Relaxed surfaces of BiLu3B4O12 (R3)

Miller indices refer to the conventional cell with roughly a = 10.1 Å, c = 8.2 Å. A slab's termination, or an adsorbate's site, needn't be the most stable one. Unless it was free, the lattice is the bulk crystal's, which may come from another functional.

A (10-11) slab (8 B, 2 Bi, 6 Lu and 24 O atoms), relaxed in r2SCAN with the first 19 atoms held:
40
Lattice="6.4203 0 0 -1.4402 6.2567 0 0 0 26.2364" pbc="T T F"
O 5.61 0.477 10.807
O 2.904 2.364 10.995
Lu 5.045 2.529 11.501
O 0.763 3.156 11.673
B 3.952 5.631 11.655
B 1.778 2.234 11.774
O 4.963 4.719 11.783
Lu 0.707 5.339 11.978
O 2.804 5.525 12.366
O 1.652 1.163 12.627
O 4.755 2.297 13.609
O 0.372 5.178 14.156
B 4.601 1.287 14.497
O 5.626 0.342 14.692
Lu 1.333 1.032 14.806
Bi 3.549 4.458 14.77
B 0.222 4.106 14.992
O 1.172 3.148 15.096
O 3.486 1.184 15.281
O -0.855 4.553 7.779
O 3.119 0.954 8.209
O 0.706 2.812 8.428
B -0.494 3.449 8.517
Bi 6.35 0.09 8.695
Lu 2.772 2.939 8.889
O 2.744 5.187 8.96
B 1.67 6.093 8.957
O 4.957 2.942 9.371
O 0.559 5.857 9.82
O -0.921 4.054 15.806
O 2.785 4.966 16.783
O 1.426 0.635 17.062
Lu 3.583 0.764 17.372
B 2.497 3.872 17.657
O 5.674 1.346 17.832
O 3.489 2.919 17.8
B 0.283 0.395 17.855
Lu -0.732 3.608 17.898
O 1.316 3.87 18.281
O 5.136 5.52 18.569

A (10-11) slab (8 B, 2 Bi, 6 Lu and 24 O atoms), relaxed in r2SCAN with the first 19 atoms held:
40
Lattice="6.4203 0 0 -1.4402 6.2567 0 0 0 26.2239" pbc="T T F"
O 3.252 0.731 10.969
B -0.379 3.096 11.31
O 0.646 2.151 11.505
Bi 0.009 0.011 11.583
Lu 2.773 2.842 11.619
B 1.662 5.916 11.805
O 2.612 4.957 11.909
O 4.926 2.993 12.094
O 0.511 5.875 12.615
O 5.61 0.477 13.609
O 2.904 2.364 13.798
Lu 5.045 2.529 14.303
O 0.763 3.156 14.475
B 3.952 5.631 14.457
B 1.778 2.234 14.577
O 4.963 4.719 14.586
Lu 0.707 5.339 14.78
O 2.804 5.525 15.168
O 1.652 1.163 15.429
O 0.428 2.328 7.851
O 4.411 4.21 7.882
Lu 0.028 4.311 8.379
O 1.529 0.314 8.498
B 0.434 1.172 8.527
O 2.211 4.96 8.472
B 3.272 4.063 8.571
Lu 3.632 0.859 8.883
O 5.759 0.797 9.334
O 3.12 2.96 9.447
O -0.21 4.142 10.47
O 4.298 2.746 16.401
O 0.825 5.168 16.938
O 5.231 0.708 17.236
B 4.181 1.65 17.27
Bi 3.314 4.726 17.334
Lu 1.092 1.027 17.539
B 0.057 4.292 17.721
O 0.45 3.038 17.967
O 3.099 1.507 18.057
O -1.077 4.994 18.173

A (2-1-13) slab (20 B, 5 Bi, 15 Lu and 60 O atoms), relaxed in r2SCAN with the first 35 atoms held:
100
Lattice="6.4203 0 0 1.4402 15.5246 0 0 0 26.9468" pbc="T T F"
Lu 4.214 7.541 11.526
B 1.061 7.941 11.526
B 4.543 15.125 11.602
O 1.215 9.269 11.741
Bi 1.449 15.52 11.732
O 3.252 0.927 11.897
O 6.366 7.27 11.945
O 3.392 14.474 12.085
O 1.423 12.218 12.448
O 4.344 5.555 12.543
O 3.092 3.532 12.654
B 3.219 4.872 12.938
Lu 6.485 5.271 12.992
Lu 3.587 12.463 13.05
B 6.832 12.897 13.07
O 0.646 1.417 13.334
O 4.053 8.663 13.342
O 5.685 12.282 13.44
O 7.051 14.253 13.381
O 2.203 5.536 13.585
Lu 2.773 1.769 13.939
B 6.041 2.169 13.939
B 3.102 9.353 14.016
Bi 6.429 9.748 14.146
O 6.195 3.496 14.154
O 3.252 10.679 14.311
O 4.926 1.498 14.359
O 1.952 8.702 14.499
O 6.403 6.446 14.861
O 4.344 15.308 14.956
O 3.092 13.285 15.068
B 3.219 14.624 15.352
Lu 6.485 15.023 15.406
Lu 2.147 6.69 15.464
B 5.392 7.125 15.483
O 5.404 15.16 7.826
O 5.971 1.03 7.909
O 3.155 8.741 8.044
B 4.634 0.822 8.089
O 0.958 7.597 8.08
B 1.812 8.736 8.247
Lu 1.612 1.025 8.376
Lu 5.302 8.617 8.509
O 3.759 1.789 8.63
O 6.037 4.992 8.598
O 1.02 9.801 8.681
O 3.565 12.774 8.754
Lu 5.549 13.464 9.124
B 4.941 5.46 9.246
Bi 1.551 5.727 9.171
B 2.555 13.552 9.182
O 1.29 13.041 9.398
O 4.857 6.838 9.508
O 2.775 14.897 9.533
O 3.907 4.692 9.686
O 1.52 2.51 9.929
O 5.739 11.503 10.262
O 4.785 9.352 10.414
Lu 1.477 11.05 10.427
Lu 3.732 2.763 10.558
B 0.515 3.14 10.654
B 4.702 10.719 10.651
O 2.064 7.215 10.862
O 5.816 2.448 11.023
O 0.731 4.454 11.049
O 5.528 14.453 10.963
O 3.582 11.212 11.257
O 5.595 8.495 15.776
O 6.943 11.313 15.812
O 2.289 2.698 15.939
O 4.25 6.564 15.959
O 2.199 15.287 15.961
Lu 2.673 11.517 16.396
B 5.902 11.92 16.477
B 1.52 3.564 16.625
O 5.865 13.306 16.669
O 1.732 4.922 16.78
Bi 4.861 3.795 16.914
O 4.854 11.229 17.024
O 5.269 0.753 17.252
O 0.465 3.05 17.415
O 1.479 7.603 17.397
O 2.856 9.544 17.495
Lu 1.041 0.912 17.685
B 1.627 8.971 17.764
Lu 5.029 9.061 17.754
B 4.155 1.153 17.912
O 2.35 12.814 18.035
O 3.15 0.22 18.133
O 3.935 2.448 18.278
O 7.002 9.627 18.274
O 5.396 5.078 18.547
Lu 1.14 5.968 18.582
Bi 4.865 13.609 18.647
B 1.648 13.724 18.809
B 4.505 6.147 18.924
O 5.212 7.319 19.01
O 3.182 5.94 19.141
O 2.223 14.93 19.086
O 6.815 13.426 19.322

A (11-23) slab (20 B, 5 Bi, 15 Lu and 60 O atoms), relaxed in r2SCAN with the first 35 atoms held:
100
Lattice="6.4203 0 0 -1.4402 15.5246 0 0 0 26.8823" pbc="T T F"
B 6.041 2.956 11.337
Lu 2.773 2.602 11.524
Lu 5.045 11.031 11.466
B 1.778 10.653 11.604
O 0.763 11.542 11.866
O 4.926 2.559 12.021
O 1.652 9.335 11.978
O 4.17 15.177 12.448
O 1.812 6.678 12.523
O 2.612 4.442 12.607
O 4.963 12.942 12.571
Bi 4.989 5.777 12.812
B 3.952 13.833 12.805
B 1.662 5.366 12.881
Lu 0.707 13.439 12.99
O 2.904 1.32 13.349
O 4.755 10.003 13.322
O 2.804 13.461 13.42
O 0.511 5.016 13.612
O 5.626 7.782 13.566
B 4.601 8.728 13.751
Lu 5.045 1.278 13.88
Lu 1.333 8.375 13.937
B 1.778 0.9 14.018
O 0.763 1.79 14.28
O 3.486 8.331 14.435
O 0.212 15.108 14.392
O 4.17 5.424 14.861
O 0.372 12.45 14.937
O 4.963 3.19 14.985
O 1.172 10.214 15.021
B 3.952 4.08 15.219
Bi 3.549 11.549 15.226
B 0.222 11.139 15.295
Lu 0.707 3.687 15.404
O 4.478 9.134 7.705
O 2.923 10.945 7.686
O 1.676 2.076 7.821
O 5.996 3.355 7.919
B 0.333 2.191 7.984
B 3.267 9.672 8.032
Bi 0.091 9.705 8.061
O 5.876 1.101 8.301
Lu 3.785 2.138 8.324
O -0.327 14.011 8.614
O 0.476 11.783 8.683
O 4.355 5.662 8.759
O 2.315 8.925 8.765
B -0.529 12.725 8.947
Lu -0.062 5.132 9.128
Lu 2.608 12.311 9.207
B 3.291 5.036 9.261
O 2.082 5.672 9.454
O 4.782 12.281 9.616
O 3.366 3.679 9.656
O 2.934 14.422 9.683
O 0.048 7.227 9.973
Bi -1.376 15.355 9.999
O 3.357 0.989 10.058
O -0.666 9.45 10.094
B 1.934 15.153 10.329
B 5.482 8.085 10.36
Lu 2.239 7.63 10.477
O 2.892 11.096 10.948
O 0.675 2.143 11.039
O -0.314 4.314 11.02
O 4.353 7.727 11.024
O 1.018 14.572 11.14
O 4.466 0.272 15.776
O 2.839 3.665 15.908
O 1.501 7.147 15.868
O 4.056 13.632 16.013
O -0.914 10.804 16.061
B 2.996 14.512 16.238
B 0.327 6.771 16.445
Lu 3.644 7.059 16.379
Lu -0.255 14.194 16.385
O 0.069 5.419 16.632
O -0.637 7.662 16.837
O 1.913 14.05 16.976
O 2.871 11.182 17.212
O 1.055 0.596 17.349
O 0.191 2.812 17.382
Bi 3.469 1.788 17.466
O 3.452 8.92 17.572
B 0.039 1.438 17.679
B 2.519 9.898 17.719
Lu -0.768 9.654 17.855
O 3.895 5.752 18.141
O 5.293 1.06 18.274
O -0.271 13.035 18.346
O 1.327 9.929 18.358
Lu -0.373 4.536 18.456
Lu 1.931 12.551 18.527
B 3.087 4.716 18.606
O 3.915 3.544 18.758
O 1.76 4.749 18.888
B 5.013 12.404 18.958
O 3.827 13.054 19.177
O 5.144 11.074 19.252
